Relaxed structures: Im-3m V(100) on Fm-3m LaP(100)

2 cells of V(100) on 1 of LaP(100), with [011] along [011]; the film is strained by +1.5% and +1.5% in the plane and −1.4% along its normal. The learned potential PET-MAD placed the film on the substrate, for up to three pairs of terminations. DFT then relaxed up to 6 Å on each side of the interface, with the rest of the substrate held and the rest of the film rigid, and the same atoms of each slab alone.

The interface (8 La, 8 P and 16 V atoms), relaxed in r2SCAN+rVV10:
32
Lattice="4.2778 0 0 0 4.2778 0 0 0 48" pbc="T T F"
P 4.277 0.009 7.34
La 2.141 2.151 7.391
La 0.003 0.008 10.334
P 2.133 2.144 10.302
P 0 0 13.314
La 2.139 2.139 13.314
La 0 0 16.339
P 2.139 2.139 16.339
P 0 0 19.364
La 2.139 2.139 19.364
La 0 0 22.389
P 2.139 2.139 22.389
La 2.14 2.137 25.288
P 0.001 4.277 25.432
La 0.012 4.266 28.398
P 2.151 2.127 29.441
V 0.012 2.13 30.727
V 2.151 4.265 30.727
V 0.014 4.257 31.979
V 2.153 2.119 32.068
V 0.017 2.112 33.487
V 2.156 4.249 33.487
V 2.158 2.109 34.971
V 0.019 4.248 34.951
V 0.019 2.11 36.379
V 2.158 4.249 36.379
V 2.158 2.109 37.884
V 0.019 4.248 37.884
V 0.018 2.106 39.366
V 2.157 4.245 39.366
V 2.155 2.103 40.665
V 0.016 4.242 40.665

The slab of Fm-3m LaP(100) alone (8 La and 8 P atoms), relaxed in r2SCAN+rVV10:
16
Lattice="4.2778 0 0 0 4.2778 0 0 0 34.56" pbc="T T F"
P 4.277 0.009 6.769
La 2.141 2.151 6.82
P 2.133 2.144 9.732
La 0.003 0.008 9.764
P 0 0 12.744
La 2.139 2.139 12.744
La 0 0 15.769
P 2.139 2.139 15.769
P 0 0 18.794
La 2.139 2.139 18.794
La 0 0 21.819
P 2.139 2.139 21.819
La 2.14 2.135 24.847
P 0.001 4.273 24.847
P 2.139 2.131 27.814
La 0 4.27 27.791

The strained slab of Im-3m V(100) alone (16 V atoms), relaxed in r2SCAN+rVV10:
16
Lattice="4.2778 0 0 0 4.2778 0 0 0 23.04" pbc="T T F"
V 0.018 2.11 6.562
V 2.157 4.249 6.562
V 2.16 2.112 7.821
V 0.021 4.251 7.821
V 0.022 2.114 9.302
V 2.161 4.253 9.302
V 2.163 2.115 10.807
V 0.025 4.254 10.807
V 0.025 2.115 12.227
V 2.164 4.254 12.227
V 2.164 2.114 13.732
V 0.025 4.253 13.732
V 0.024 2.111 15.214
V 2.163 4.25 15.214
V 2.161 2.108 16.514
V 0.022 4.247 16.514
